Relaxed structures: Pt(111) on LiCl(001) (rock salt structure)

The metal film is strained to fit the substrate, and the learned potential PET-MAD placed it. DFT then relaxed the substrate's upper half and the film's two nearest planes, with the rest of the film rigid.

The substrate's slab alone (32 Cl and 32 Li atoms), relaxed in r2SCAN+rVV10:
64
Lattice="7.184 7.184 0 -7.184 7.184 0 0 0 28.4057" pbc="T T F"
Cl -1.797 5.385 5.5
Cl 1.795 5.385 5.5
Cl -5.389 8.977 5.5
Cl -1.797 8.977 5.5
Cl 1.795 8.977 5.5
Cl 5.387 8.977 5.5
Cl -1.797 12.569 5.5
Cl 1.795 12.569 5.5
Li -0.002 3.589 5.667
Li 3.59 3.589 5.667
Li -3.594 7.181 5.667
Li -0.002 7.181 5.667
Li 3.59 7.181 5.667
Li 7.182 7.181 5.667
Li -0.002 10.773 5.667
Li 3.59 10.773 5.667
Cl 0 0 8.105
Li -1.796 1.796 8.105
Li 1.796 1.796 8.105
Cl -3.592 3.592 8.105
Cl 0 3.592 8.105
Cl 3.592 3.592 8.105
Li -5.388 5.388 8.105
Li -1.796 5.388 8.105
Li 1.796 5.388 8.105
Li 5.388 5.388 8.105
Cl -3.592 7.184 8.105
Cl 0 7.184 8.105
Cl 3.592 7.184 8.105
Li -1.796 8.98 8.105
Li 1.796 8.98 8.105
Cl 0 10.776 8.105
Cl 1.79 1.792 10.638
Cl -1.802 5.385 10.638
Cl 1.79 5.385 10.638
Cl 5.383 5.385 10.638
Cl -1.802 8.976 10.638
Cl 1.791 8.976 10.638
Cl 5.382 8.976 10.638
Cl 1.79 12.568 10.638
Li -0.006 3.588 10.696
Li 3.586 3.588 10.696
Li -3.598 7.18 10.696
Li -0.006 7.18 10.696
Li 3.586 7.18 10.696
Li 7.178 7.18 10.696
Li -0.006 10.772 10.696
Li 3.586 10.772 10.696
Li 1.792 1.793 13.073
Li -1.8 5.385 13.073
Li 1.792 5.385 13.073
Li 5.385 5.385 13.073
Li -1.8 8.977 13.073
Li 1.793 8.977 13.073
Li 5.385 8.977 13.073
Li 1.793 12.569 13.073
Cl -0.007 3.588 13.239
Cl 3.585 3.588 13.239
Cl -3.599 7.18 13.239
Cl -0.007 7.18 13.239
Cl 3.585 7.18 13.239
Cl 7.177 7.18 13.239
Cl -0.007 10.772 13.239
Cl 3.585 10.772 13.239

The strained film alone (60 Pt atoms), relaxed in r2SCAN+rVV10:
60
Lattice="7.184 7.184 0 -7.184 7.184 0 0 0 28.4057" pbc="T T F"
Pt -0.334 2.58 15.632
Pt 2.539 2.58 15.632
Pt -4.645 4.975 15.632
Pt -1.771 4.975 15.632
Pt 1.102 4.975 15.632
Pt 3.976 4.975 15.632
Pt -6.082 7.369 15.632
Pt -3.208 7.369 15.632
Pt -0.334 7.369 15.632
Pt 2.539 7.369 15.632
Pt 5.413 7.369 15.632
Pt -1.771 9.764 15.632
Pt 1.102 9.764 15.632
Pt 3.976 9.764 15.632
Pt -0.335 12.159 15.632
Pt -0.333 0.944 17.864
Pt -1.77 3.339 17.864
Pt 1.104 3.339 17.864
Pt -3.206 5.734 17.864
Pt -0.333 5.734 17.864
Pt 2.541 5.734 17.864
Pt 5.414 5.734 17.864
Pt -4.643 8.128 17.864
Pt -1.77 8.128 17.864
Pt 1.104 8.128 17.864
Pt 3.978 8.128 17.864
Pt -3.206 10.523 17.864
Pt -0.333 10.523 17.864
Pt 2.541 10.523 17.864
Pt 1.104 12.918 17.864
Pt 1.106 1.714 20.054
Pt -3.204 4.109 20.054
Pt -0.33 4.109 20.054
Pt 2.543 4.109 20.054
Pt -4.641 6.504 20.054
Pt -1.767 6.504 20.054
Pt 1.106 6.504 20.054
Pt 3.98 6.504 20.054
Pt -3.204 8.898 20.054
Pt -0.33 8.898 20.054
Pt 2.543 8.898 20.054
Pt 5.417 8.898 20.054
Pt -1.767 11.293 20.054
Pt 1.106 11.293 20.054
Pt -0.331 13.688 20.054
Pt -0.33 2.513 22.321
Pt -4.641 4.907 22.321
Pt -1.767 4.907 22.321
Pt 1.106 4.907 22.321
Pt 3.98 4.907 22.321
Pt -6.078 7.302 22.321
Pt -3.204 7.302 22.321
Pt -0.33 7.302 22.321
Pt 2.543 7.302 22.321
Pt 5.417 7.302 22.321
Pt -4.641 9.697 22.321
Pt -1.767 9.697 22.321
Pt 1.106 9.697 22.321
Pt 3.98 9.697 22.321
Pt -0.33 12.091 22.321
